Relaxed point defects in MgBeTe2 (I-42d)

Each is one defect in a periodic cell, named by the atoms that it adds and removes. Nearby atoms may have rearranged, and its site needn't be the most stable one. Unless it was free, the lattice is the bulk crystal's, which may come from another functional.

Zr in place of one Mg atom (Be12Mg11Te24Zr, charge +2), relaxed in r2SCAN+rVV10:
48
Lattice="3.0645 -9.1936 -5.8421 3.0645 9.1936 -5.8421 9.1936 -3.0645 5.8421" pbc="T T T"
Mg 6.202 -3.078 -8.742
Be 9.22 -0.086 -8.703
Mg 6.065 3.094 -8.726
Te 4.59 -4.828 -7.324
Te 7.661 -1.271 -7.266
Te 4.605 1.262 -7.286
Be 6.162 -6.056 -5.922
Mg 9.177 -3.091 -5.82
Be 6.121 -0.002 -5.816
Be 12.175 0.042 -5.779
Mg 9.171 3.047 -5.839
Mg 3.07 3.061 -5.842
Be 6.2 6.077 -5.77
Te 4.865 -7.671 -4.404
Te 7.36 -4.608 -4.371
Te 13.525 -4.581 -4.401
Te 4.853 -1.54 -4.373
Te 10.969 -1.531 -4.38
Te 7.386 1.529 -4.373
Te 4.875 4.585 -4.384
Mg 3.108 0.059 -2.962
Be 12.178 3.033 -2.979
Mg 9.168 6.064 -2.952
Mg 9.194 -6.118 -2.94
Be 6.116 -3.061 -2.919
Be 12.221 -2.979 -2.874
Mg 9.158 -0.013 -2.919
Be 6.137 3.053 -2.924
Te 10.718 -10.423 -1.466
Te 7.657 -7.924 -1.481
Te 4.591 -4.337 -1.47
Te 10.726 -4.32 -1.486
Te 1.54 -1.816 -1.459
Te 7.649 -1.812 -1.462
Te 10.731 1.775 -1.479
Te 7.652 4.323 -1.451
Te 4.605 1.811 -1.45
Be 9.172 3.001 -0.083
Mg 12.249 -6.097 -0.01
Be 9.188 -3.062 -0.029
Mg 6.151 0.004 -0.016
Te 10.453 -7.645 1.447
Te 7.922 -4.598 1.428
Te 10.458 -1.542 1.441
Te 4.354 -1.524 1.468
Te 7.945 1.541 1.457
Be 9.273 0.042 2.851
Zr 9.189 -3.056 5.806

Zr in place of one Mg atom (Be12Mg11Te24Zr, atomic moments summing to 1.2 μB), relaxed in r2SCAN+rVV10:
48
Lattice="3.0645 -9.1936 -5.8421 3.0645 9.1936 -5.8421 9.1936 -3.0645 5.8421" pbc="T T T"
Mg 6.13 -3.072 -8.774
Mg 6.127 3.066 -8.761
Te 4.597 -4.857 -7.3
Te 7.662 -1.255 -7.328
Te 4.591 1.258 -7.316
Be 6.163 -6.092 -5.855
Mg 9.201 -3.044 -5.864
Be 6.13 -0.002 -5.859
Mg 3.064 -3.059 -5.841
Mg 9.195 3.065 -5.831
Be 6.153 6.092 -5.847
Te 4.927 -7.602 -4.356
Te 7.42 -4.567 -4.391
Te 13.456 -4.646 -4.351
Te 4.872 -1.53 -4.391
Te 10.993 -1.527 -4.388
Te 7.392 1.527 -4.387
Te 4.863 4.584 -4.395
Be 6.154 -9.185 -2.913
Mg 9.193 -6.121 -2.927
Be 6.135 -3.061 -2.927
Be 12.221 -3.07 -2.907
Mg 3.069 0.001 -2.931
Mg 9.189 -0.004 -2.925
Be 12.256 3.038 -2.936
Be 6.124 3.057 -2.934
Mg 9.18 6.131 -2.926
Te 10.678 -10.406 -1.499
Te 7.66 -7.906 -1.45
Te 4.619 -4.346 -1.465
Te 1.582 -1.86 -1.503
Te 7.657 -1.796 -1.456
Te 4.596 1.803 -1.466
Te 10.72 1.797 -1.462
Te 7.649 4.33 -1.473
Te 10.703 -4.325 -1.437
Be 9.174 -9.172 0.001
Be 9.175 -3.064 0.016
Zr 0.004 -0.001 0.002
Mg 6.108 -0.012 -0.007
Mg 12.249 -0.011 -0.008
Be 9.157 3.041 -0.021
Te 7.902 1.524 1.44
Te 10.461 -7.67 1.452
Te 7.922 -4.598 1.479
Te 4.317 -1.538 1.455
Te 10.449 -1.529 1.473
Be 9.188 0.027 2.903

Zr in place of one Mg atom (Be12Mg11Te24Zr, charge -2, atomic moments summing to 1.8 μB), relaxed in r2SCAN+rVV10:
48
Lattice="3.0645 -9.1936 -5.8421 3.0645 9.1936 -5.8421 9.1936 -3.0645 5.8421" pbc="T T T"
Zr 6.146 0.205 -11.461
Mg 5.967 2.63 -9.215
Mg 6.078 -3.018 -8.807
Te 7.655 -1.223 -7.355
Te 4.629 -4.845 -7.267
Te 4.541 1.251 -7.248
Be 6.291 -6.064 -5.871
Mg 9.235 -2.964 -5.87
Mg 3.072 -3.053 -5.809
Be 6.116 0.009 -5.836
Te 5.245 -7.601 -4.369
Te 13.414 -4.596 -4.369
Te 7.477 -4.476 -4.393
Te 7.419 1.544 -4.394
Te 4.839 4.6 -4.384
Te 4.835 -1.487 -4.337
Te 11.005 -1.477 -4.348
Be 6.139 3.078 -2.957
Be 6.268 -9.232 -2.927
Mg 9.163 -6.107 -2.903
Be 6.063 -3.093 -2.907
Be 12.211 -3.084 -2.876
Mg 9.171 -0.001 -2.884
Be 12.251 3.089 -2.864
Mg 2.963 0.017 -2.819
Te 4.465 -4.465 -1.622
Te 4.652 1.805 -1.504
Te 7.644 4.361 -1.469
Te 10.686 -10.332 -1.432
Te 7.662 -7.895 -1.404
Te 10.678 -4.327 -1.394
Te 1.49 -1.801 -1.386
Te 7.609 -1.806 -1.433
Te 10.693 1.813 -1.415
Mg 6.073 -6.063 -0.066
Be 3.067 -3.139 -0.081
Be 9.206 -9.098 0.037
Be 9.137 -3.065 0.048
Mg 12.219 -0.013 0.034
Be 9.133 3.085 0.015
Mg 6.086 -0.013 0.056
Te 10.449 -7.602 1.505
Te 7.889 -4.612 1.489
Te 4.373 -1.657 1.465
Te 10.4 -1.511 1.508
Te 7.876 1.549 1.467
Mg 6.233 -3.045 3.039
Be 9.157 0.049 2.964

Zr in place of one Mg atom (Be12Mg11Te24Zr, charge -4), relaxed in r2SCAN+rVV10:
48
Lattice="3.0645 -9.1936 -5.8421 3.0645 9.1936 -5.8421 9.1936 -3.0645 5.8421" pbc="T T T"
Mg 5.454 2.111 -9.611
Mg 6.575 -2.395 -9.358
Be 8.308 -0.508 -9.41
Te 4.736 -4.81 -7.488
Te 4.555 1.226 -7.154
Te 7.692 -1.221 -7.096
Be 5.423 -7.037 -6.543
Mg 3.314 -3.115 -5.814
Mg 3.062 3.091 -5.792
Mg 9.306 -2.975 -5.737
Be 6.079 -0.03 -5.68
Zr 3.684 -8.972 -5.629
Te 13.466 -4.422 -4.548
Te 7.465 1.582 -4.36
Te 4.937 4.57 -4.404
Te 7.506 -4.373 -4.317
Te 11.12 -1.418 -4.31
Te 5.282 -7.305 -4.084
Te 4.752 -1.408 -4.144
Mg 9.128 -6.015 -2.86
Be 12.269 -3.102 -2.852
Mg 9.174 -0.026 -2.891
Be 12.259 2.988 -2.921
Be 6.206 3.121 -2.912
Be 6.158 -3.009 -2.839
Mg 2.706 0.233 -2.432
Te 4.641 -4.453 -1.575
Te 7.714 4.456 -1.495
Te 10.862 -10.396 -1.406
Te 7.801 -7.908 -1.408
Te 10.793 -4.376 -1.359
Te 1.487 -2.032 -1.4
Te 10.683 1.789 -1.432
Te 4.751 1.871 -1.441
Te 7.667 -1.743 -1.327
Mg 6.211 -6.128 -0.093
Be 3.239 -3.234 -0.094
Be 9.358 -9.029 -0.013
Be 9.238 -3.07 0.045
Be 9.152 3.14 0.006
Mg 6.065 0.03 0.097
Te 4.269 -1.595 1.443
Te 10.613 -7.61 1.518
Te 7.947 -4.598 1.515
Te 10.427 -1.465 1.455
Te 7.854 1.64 1.458
Mg 6.235 -2.923 2.948
Be 9.177 0.144 2.903

Zr in place of one Mg atom (Be12Mg11Te24Zr, charge -3, atomic moments summing to 0.6 μB), relaxed in r2SCAN+rVV10:
48
Lattice="3.0645 -9.1936 -5.8421 3.0645 9.1936 -5.8421 9.1936 -3.0645 5.8421" pbc="T T T"
Be 8.217 -0.577 -9.483
Mg 6.477 -2.515 -9.284
Mg 6.152 3.077 -8.703
Te 4.717 -4.812 -7.501
Te 4.614 1.258 -7.291
Te 7.669 -1.235 -7.136
Be 5.318 -7.071 -6.578
Mg 3.282 -3.095 -5.862
Be 6.272 5.962 -5.857
Mg 9.255 -3.016 -5.774
Be 6.065 -0.036 -5.732
Te 13.437 -4.476 -4.559
Te 11.063 -1.441 -4.363
Te 7.427 1.556 -4.376
Te 4.906 4.527 -4.412
Te 7.472 -4.42 -4.334
Te 4.735 -1.41 -4.183
Te 5.169 -7.359 -4.113
Mg 9.149 -6.011 -2.87
Be 6.197 -2.973 -2.909
Be 12.261 -3.048 -2.945
Mg 9.155 -0.038 -2.915
Be 12.259 2.98 -2.94
Be 6.167 3.082 -2.912
Mg 2.723 0.213 -2.442
Te 10.678 1.773 -1.468
Te 7.685 4.418 -1.516
Te 10.871 -10.416 -1.407
Te 7.834 -7.926 -1.429
Te 4.748 -4.397 -1.443
Te 10.823 -4.328 -1.407
Te 1.551 -2.081 -1.437
Te 4.704 1.869 -1.416
Te 7.657 -1.747 -1.34
Be 9.329 -9.115 -0.008
Mg 6.28 -6.221 -0.015
Be 9.248 -3.065 0.019
Mg 12.246 -0.014 -0.003
Be 9.127 3.102 -0.041
Mg 6.035 0.019 0.082
Zr 0.558 0.104 0.118
Te 10.436 -1.481 1.445
Te 7.844 1.618 1.435
Te 10.585 -7.633 1.47
Te 7.961 -4.583 1.511
Te 4.253 -1.597 1.469
Be 9.174 0.14 2.882
Mg 6.209 -2.945 2.97

Zr in place of one Mg atom (Be12Mg11Te24Zr, charge -1, atomic moments summing to 1.5 μB), relaxed in r2SCAN+rVV10:
48
Lattice="3.0645 -9.1936 -5.8421 3.0645 9.1936 -5.8421 9.1936 -3.0645 5.8421" pbc="T T T"
Zr 6.12 -0.034 -11.647
Mg 6.121 -3.048 -8.801
Te 4.618 -4.854 -7.304
Te 7.657 -1.251 -7.329
Te 4.598 1.258 -7.321
Be 6.174 -6.095 -5.851
Mg 9.209 -3.029 -5.869
Be 6.135 -0.006 -5.853
Be 6.129 6.082 -5.859
Mg 3.089 -3.057 -5.841
Te 4.946 -7.596 -4.385
Te 7.438 -4.541 -4.391
Te 4.856 -1.497 -4.364
Te 11.003 -1.515 -4.392
Te 7.397 1.532 -4.389
Te 4.845 4.572 -4.396
Te 13.414 -4.672 -4.35
Be 6.133 -9.17 -2.93
Mg 3.089 -6.144 -2.939
Mg 9.189 -6.123 -2.926
Be 12.222 -3.078 -2.913
Be 6.136 -3.049 -2.931
Mg 3.003 0.015 -2.863
Mg 9.193 -0.004 -2.926
Be 12.269 3.033 -2.935
Be 6.116 3.059 -2.934
Te 10.709 -10.4 -1.499
Te 4.62 -4.346 -1.467
Te 1.576 -1.889 -1.507
Te 7.653 -1.787 -1.451
Te 4.607 1.797 -1.461
Te 10.714 1.8 -1.465
Te 7.648 4.341 -1.49
Te 7.662 -7.914 -1.447
Te 10.706 -4.329 -1.432
Be 9.203 -9.177 -0.024
Mg 6.135 -6.127 0
Be 9.172 -3.066 0.014
Mg 6.095 -0.021 0.024
Mg 12.236 -0.022 -0.02
Be 9.144 3.053 -0.033
Te 10.48 -7.677 1.442
Te 7.894 1.524 1.44
Te 7.926 -4.605 1.477
Te 4.299 -1.56 1.465
Te 10.442 -1.526 1.467
Mg 6.152 -3.05 2.939
Be 9.191 0.023 2.917

Zr in place of one Mg atom (Be12Mg11Te24Zr, charge +1, atomic moments summing to 0.6 μB), relaxed in r2SCAN+rVV10:
48
Lattice="3.0645 -9.1936 -5.8421 3.0645 9.1936 -5.8421 9.1936 -3.0645 5.8421" pbc="T T T"
Mg 6.163 -3.071 -8.77
Be 9.211 -0.03 -8.738
Mg 6.103 3.076 -8.748
Te 4.597 -4.839 -7.32
Te 7.653 -1.257 -7.31
Te 4.598 1.258 -7.311
Be 6.171 -6.071 -5.894
Mg 9.193 -3.057 -5.853
Be 6.122 -0.003 -5.839
Be 12.205 0.047 -5.803
Mg 9.186 3.059 -5.826
Be 6.178 6.076 -5.805
Te 4.91 -7.616 -4.403
Te 7.399 -4.576 -4.391
Te 13.473 -4.634 -4.4
Te 4.86 -1.535 -4.381
Te 10.98 -1.523 -4.382
Te 7.389 1.524 -4.383
Te 4.866 4.576 -4.391
Mg 9.19 -6.117 -2.938
Be 6.129 -3.062 -2.924
Be 12.229 -3.029 -2.903
Mg 3.086 0.027 -2.941
Mg 9.17 -0.009 -2.92
Be 12.221 3.048 -2.942
Be 6.129 3.05 -2.932
Mg 9.181 6.099 -2.927
Te 10.685 -10.404 -1.455
Te 7.651 -7.908 -1.467
Te 4.612 -4.347 -1.469
Te 10.72 -4.324 -1.469
Te 1.579 -1.843 -1.453
Te 7.654 -1.806 -1.456
Te 4.605 1.804 -1.46
Te 10.723 1.785 -1.471
Te 7.647 4.322 -1.466
Be 9.153 3.014 -0.05
Mg 12.255 -6.112 -0.007
Be 9.186 -3.065 -0.009
Mg 6.124 -0.011 -0.008
Mg 12.253 -0.013 -0.007
Te 10.459 -7.648 1.463
Te 7.928 -4.593 1.463
Te 4.335 -1.536 1.473
Te 10.451 -1.541 1.463
Te 7.915 1.52 1.454
Be 9.227 0.025 2.886
Zr 9.192 -3.06 5.833

Zr in place of one Mg atom (Be12Mg11Te24Zr, charge +2), relaxed in HSE06:
48
Lattice="3.0645 -9.1936 -5.8421 3.0645 9.1936 -5.8421 9.1936 -3.0645 5.8421" pbc="T T T"
Mg 6.209 -3.081 -8.737
Be 9.219 -0.09 -8.699
Mg 6.056 3.099 -8.722
Te 4.588 -4.832 -7.326
Te 7.659 -1.263 -7.261
Te 4.606 1.256 -7.284
Be 6.161 -6.056 -5.929
Mg 9.177 -3.093 -5.817
Be 6.119 -0.003 -5.814
Be 12.175 0.042 -5.774
Mg 9.17 3.045 -5.839
Mg 3.071 3.061 -5.842
Be 6.2 6.081 -5.766
Te 4.872 -7.677 -4.411
Te 7.348 -4.614 -4.368
Te 13.517 -4.575 -4.408
Te 4.859 -1.54 -4.372
Te 10.978 -1.531 -4.377
Te 7.377 1.526 -4.373
Te 4.886 4.583 -4.384
Mg 3.111 0.066 -2.969
Be 12.171 3.039 -2.982
Mg 9.165 6.056 -2.954
Mg 9.193 -6.117 -2.941
Be 6.114 -3.061 -2.92
Be 12.224 -2.975 -2.872
Mg 9.154 -0.015 -2.919
Be 6.137 3.052 -2.925
Te 10.729 -10.416 -1.456
Te 7.66 -7.935 -1.482
Te 4.585 -4.326 -1.471
Te 10.729 -4.314 -1.49
Te 7.647 -1.822 -1.463
Te 4.606 1.82 -1.452
Te 10.733 1.782 -1.482
Te 1.531 -1.822 -1.45
Te 7.651 4.31 -1.449
Be 9.175 2.998 -0.086
Mg 12.25 -6.094 -0.01
Be 9.19 -3.063 -0.036
Mg 6.155 0.006 -0.018
Te 10.44 -7.638 1.448
Te 7.929 -4.594 1.423
Te 10.451 -1.544 1.436
Te 4.349 -1.522 1.473
Te 7.957 1.544 1.461
Be 9.279 0.039 2.848
Zr 9.189 -3.057 5.811

Zr in place of one Mg atom (Be12Mg11Te24Zr, charge +1, atomic moments summing to 0.7 μB), loosely relaxed in HSE06:
48
Lattice="3.0645 -9.1936 -5.8421 3.0645 9.1936 -5.8421 9.1936 -3.0645 5.8421" pbc="T T T"
Mg 6.164 -3.074 -8.77
Be 9.209 -0.027 -8.739
Mg 6.1 3.08 -8.744
Te 4.594 -4.845 -7.319
Te 7.653 -1.249 -7.312
Te 4.599 1.251 -7.312
Be 6.162 -6.079 -5.894
Mg 9.193 -3.059 -5.856
Be 6.122 -0.003 -5.843
Be 12.212 0.04 -5.807
Mg 9.187 3.059 -5.822
Be 6.171 6.085 -5.809
Te 4.908 -7.627 -4.407
Te 7.384 -4.581 -4.393
Te 13.473 -4.619 -4.402
Te 4.87 -1.533 -4.381
Te 10.988 -1.523 -4.384
Te 7.378 1.522 -4.383
Te 4.878 4.577 -4.393
Mg 9.189 -6.116 -2.938
Be 6.128 -3.063 -2.926
Be 12.229 -3.027 -2.903
Mg 3.089 0.029 -2.944
Mg 9.168 -0.011 -2.92
Be 12.219 3.049 -2.94
Be 6.129 3.05 -2.933
Mg 9.178 6.096 -2.928
Te 10.696 -10.407 -1.452
Te 7.654 -7.919 -1.466
Te 4.608 -4.335 -1.466
Te 10.723 -4.317 -1.47
Te 1.567 -1.84 -1.451
Te 7.653 -1.817 -1.456
Te 4.604 1.815 -1.461
Te 10.723 1.79 -1.47
Te 7.649 4.309 -1.465
Mg 12.254 -6.111 -0.004
Be 9.189 -3.066 -0.011
Mg 6.126 -0.01 -0.009
Mg 12.254 -0.015 -0.005
Be 9.163 3.02 -0.048
Te 10.445 -7.648 1.465
Te 7.939 -4.589 1.464
Te 4.327 -1.537 1.475
Te 10.442 -1.543 1.464
Te 7.931 1.526 1.456
Be 9.227 0.024 2.887
Zr 9.194 -3.063 5.834

Zr in place of one Mg atom (Be12Mg11Te24Zr, atomic moments summing to 1.2 μB), relaxed in HSE06:
48
Lattice="3.0645 -9.1936 -5.8421 3.0645 9.1936 -5.8421 9.1936 -3.0645 5.8421" pbc="T T T"
Mg 6.127 -3.072 -8.772
Mg 6.128 3.068 -8.758
Te 4.593 -4.863 -7.302
Te 7.659 -1.245 -7.327
Te 4.592 1.252 -7.314
Be 6.155 -6.098 -5.857
Mg 9.201 -3.044 -5.864
Be 6.129 -0.002 -5.858
Be 6.15 6.096 -5.85
Mg 3.064 -3.06 -5.839
Mg 9.195 3.065 -5.827
Te 4.928 -7.608 -4.361
Te 7.405 -4.571 -4.394
Te 13.451 -4.641 -4.355
Te 4.881 -1.531 -4.392
Te 11.002 -1.527 -4.387
Te 7.382 1.525 -4.384
Te 4.869 4.587 -4.396
Be 6.148 -9.182 -2.916
Mg 9.192 -6.119 -2.926
Be 6.138 -3.061 -2.928
Be 12.228 -3.069 -2.91
Mg 3.069 -0.001 -2.934
Mg 9.191 -0.004 -2.923
Be 12.258 3.041 -2.934
Be 6.123 3.06 -2.935
Mg 9.177 6.133 -2.929
Te 10.686 -10.404 -1.49
Te 7.66 -7.917 -1.452
Te 4.619 -4.333 -1.466
Te 1.574 -1.862 -1.495
Te 7.66 -1.806 -1.455
Te 4.595 1.812 -1.468
Te 10.724 1.803 -1.46
Te 7.653 4.32 -1.473
Te 10.712 -4.318 -1.442
Be 9.177 -9.174 -0.001
Be 9.18 -3.068 0.011
Zr 0.004 -0.003 0
Mg 6.111 -0.009 -0.007
Mg 12.249 -0.014 -0.005
Be 9.163 3.043 -0.02
Te 7.917 1.528 1.445
Te 10.451 -7.672 1.456
Te 7.934 -4.596 1.478
Te 4.305 -1.535 1.453
Te 10.437 -1.533 1.471
Be 9.187 0.022 2.905

Zr in place of one Mg atom (Be12Mg11Te24Zr, charge -1, atomic moments summing to 1.5 μB), loosely relaxed in HSE06:
48
Lattice="3.0645 -9.1936 -5.8421 3.0645 9.1936 -5.8421 9.1936 -3.0645 5.8421" pbc="T T T"
Zr 6.121 -0.032 -11.649
Mg 6.123 -3.038 -8.81
Te 4.617 -4.858 -7.31
Te 7.654 -1.237 -7.328
Te 4.6 1.249 -7.326
Be 6.159 -6.104 -5.852
Mg 9.208 -3.028 -5.871
Be 6.13 -0.005 -5.851
Be 6.127 6.083 -5.866
Mg 3.088 -3.054 -5.84
Te 4.942 -7.614 -4.394
Te 13.416 -4.661 -4.361
Te 7.415 -4.547 -4.397
Te 4.862 -1.496 -4.36
Te 11.018 -1.52 -4.396
Te 7.39 1.532 -4.388
Te 4.859 4.573 -4.4
Be 6.129 -9.169 -2.934
Mg 3.094 -6.145 -2.945
Mg 9.189 -6.119 -2.929
Be 12.227 -3.081 -2.917
Be 6.137 -3.047 -2.931
Mg 9.201 -0.005 -2.927
Be 12.273 3.034 -2.931
Be 6.117 3.059 -2.935
Mg 2.988 0.013 -2.848
Te 10.715 -10.404 -1.486
Te 7.665 -7.923 -1.455
Te 4.624 -4.34 -1.469
Te 1.557 -1.893 -1.487
Te 7.656 -1.794 -1.451
Te 4.606 1.81 -1.46
Te 10.719 1.811 -1.459
Te 7.652 4.332 -1.49
Te 10.707 -4.315 -1.435
Be 9.206 -9.176 -0.029
Mg 6.144 -6.127 0.003
Be 9.175 -3.066 0.013
Mg 6.093 -0.023 0.029
Mg 12.239 -0.025 -0.02
Be 9.147 3.055 -0.029
Te 10.468 -7.677 1.444
Te 7.906 1.524 1.445
Te 7.941 -4.602 1.479
Te 4.287 -1.564 1.468
Te 10.431 -1.526 1.469
Mg 6.159 -3.046 2.944
Be 9.186 0.016 2.924

Zr in place of one Mg atom (Be12Mg11Te24Zr, charge -3, atomic moments summing to 0.6 μB), loosely relaxed in HSE06:
48
Lattice="3.0645 -9.1936 -5.8421 3.0645 9.1936 -5.8421 9.1936 -3.0645 5.8421" pbc="T T T"
Be 8.218 -0.572 -9.484
Mg 6.48 -2.51 -9.299
Mg 6.153 3.072 -8.704
Te 4.695 -4.836 -7.504
Te 4.613 1.252 -7.286
Te 7.668 -1.226 -7.141
Be 5.31 -7.074 -6.581
Mg 3.28 -3.097 -5.858
Mg 9.247 -3.019 -5.764
Be 6.066 -0.036 -5.737
Te 13.432 -4.465 -4.562
Te 11.068 -1.44 -4.363
Te 7.42 1.554 -4.379
Te 4.921 4.528 -4.418
Te 7.462 -4.426 -4.319
Te 4.753 -1.414 -4.187
Te 5.166 -7.368 -4.129
Mg 9.148 -6.011 -2.861
Be 6.204 -2.968 -2.905
Be 12.263 -3.041 -2.945
Mg 9.159 -0.034 -2.917
Be 12.264 2.988 -2.935
Be 6.166 3.077 -2.915
Mg 2.717 0.212 -2.439
Te 4.748 -4.392 -1.455
Te 10.684 1.784 -1.468
Te 7.681 4.402 -1.511
Te 10.877 -10.407 -1.389
Te 7.835 -7.937 -1.429
Te 10.824 -4.315 -1.412
Te 1.549 -2.086 -1.422
Te 4.7 1.878 -1.419
Te 7.665 -1.751 -1.341
Be 9.33 -9.111 -0.001
Mg 6.285 -6.219 -0.018
Be 3.21 -3.233 -0.022
Be 9.253 -3.061 0.018
Mg 12.246 -0.014 -0.001
Be 9.133 3.103 -0.038
Mg 6.035 0.024 0.076
Zr 0.557 0.1 0.118
Te 10.431 -1.479 1.445
Te 7.854 1.62 1.438
Te 10.576 -7.634 1.483
Te 7.977 -4.578 1.509
Te 4.234 -1.597 1.46
Be 9.165 0.126 2.878
Mg 6.206 -2.945 2.973

Zr in place of one Mg atom (Be12Mg11Te24Zr, charge -2, atomic moments summing to 1.7 μB), loosely relaxed in HSE06:
48
Lattice="3.0645 -9.1936 -5.8421 3.0645 9.1936 -5.8421 9.1936 -3.0645 5.8421" pbc="T T T"
Mg 5.954 2.62 -9.228
Mg 6.078 -3.013 -8.809
Te 7.652 -1.212 -7.354
Te 4.623 -4.856 -7.27
Te 4.544 1.24 -7.245
Be 6.276 -6.076 -5.87
Mg 9.234 -2.959 -5.87
Mg 3.072 -3.052 -5.804
Be 6.114 0.005 -5.832
Zr 3.093 -9.003 -5.638
Te 5.238 -7.613 -4.368
Te 13.415 -4.586 -4.369
Te 7.457 -4.486 -4.4
Te 7.409 1.542 -4.392
Te 4.851 4.603 -4.386
Te 4.845 -1.487 -4.329
Te 11.022 -1.482 -4.346
Be 6.142 3.08 -2.96
Be 6.265 -9.227 -2.925
Mg 9.16 -6.105 -2.907
Be 6.07 -3.091 -2.908
Be 12.217 -3.085 -2.875
Mg 9.177 -0.005 -2.889
Be 12.252 3.098 -2.865
Mg 2.952 0.018 -2.813
Te 4.471 -4.447 -1.622
Te 4.653 1.821 -1.504
Te 7.647 4.352 -1.47
Te 10.696 -10.333 -1.414
Te 7.668 -7.905 -1.406
Te 10.678 -4.321 -1.399
Te 1.481 -1.806 -1.373
Te 7.612 -1.811 -1.432
Te 10.696 1.822 -1.418
Mg 6.072 -6.065 -0.069
Be 3.065 -3.133 -0.083
Be 9.209 -9.1 0.039
Be 9.141 -3.065 0.044
Mg 12.221 -0.015 0.037
Be 9.141 3.09 0.017
Mg 6.087 -0.012 0.06
Te 10.436 -7.599 1.508
Te 7.898 -4.607 1.484
Te 4.358 -1.65 1.468
Te 10.389 -1.513 1.507
Te 7.896 1.555 1.475
Mg 6.231 -3.039 3.032
Be 9.153 0.037 2.967

Zr in place of one Mg atom (Be12Mg11Te24Zr, charge -4), loosely relaxed in HSE06:
48
Lattice="3.0645 -9.1936 -5.8421 3.0645 9.1936 -5.8421 9.1936 -3.0645 5.8421" pbc="T T T"
Mg 5.465 2.104 -9.608
Mg 6.579 -2.384 -9.374
Be 8.316 -0.503 -9.405
Te 4.71 -4.833 -7.49
Te 7.695 -1.211 -7.097
Te 4.547 1.207 -7.149
Be 5.42 -7.034 -6.547
Mg 3.311 -3.115 -5.806
Mg 3.062 3.089 -5.79
Mg 9.302 -2.979 -5.725
Be 6.081 -0.031 -5.681
Zr 3.694 -8.971 -5.625
Te 13.464 -4.401 -4.556
Te 7.458 1.58 -4.36
Te 4.949 4.571 -4.41
Te 7.498 -4.376 -4.305
Te 11.128 -1.418 -4.311
Te 5.297 -7.318 -4.104
Te 4.772 -1.411 -4.143
Mg 9.125 -6.015 -2.853
Be 12.265 -3.1 -2.856
Mg 9.181 -0.026 -2.893
Be 12.258 2.995 -2.917
Be 6.202 3.116 -2.916
Be 6.169 -3.003 -2.835
Mg 2.696 0.231 -2.427
Te 4.648 -4.439 -1.584
Te 7.709 4.437 -1.491
Te 10.866 -10.387 -1.39
Te 7.796 -7.915 -1.416
Te 10.791 -4.366 -1.363
Te 1.481 -2.041 -1.384
Te 10.685 1.798 -1.433
Te 4.747 1.876 -1.446
Te 7.676 -1.746 -1.326
Mg 6.212 -6.125 -0.098
Be 3.239 -3.236 -0.1
Be 9.351 -9.026 -0.014
Be 9.242 -3.067 0.043
Be 9.161 3.144 0.01
Mg 6.063 0.034 0.095
Te 4.252 -1.601 1.437
Te 10.595 -7.611 1.52
Te 7.96 -4.593 1.511
Te 10.419 -1.462 1.455
Te 7.866 1.645 1.461
Be 9.165 0.131 2.899
Mg 6.231 -2.924 2.951
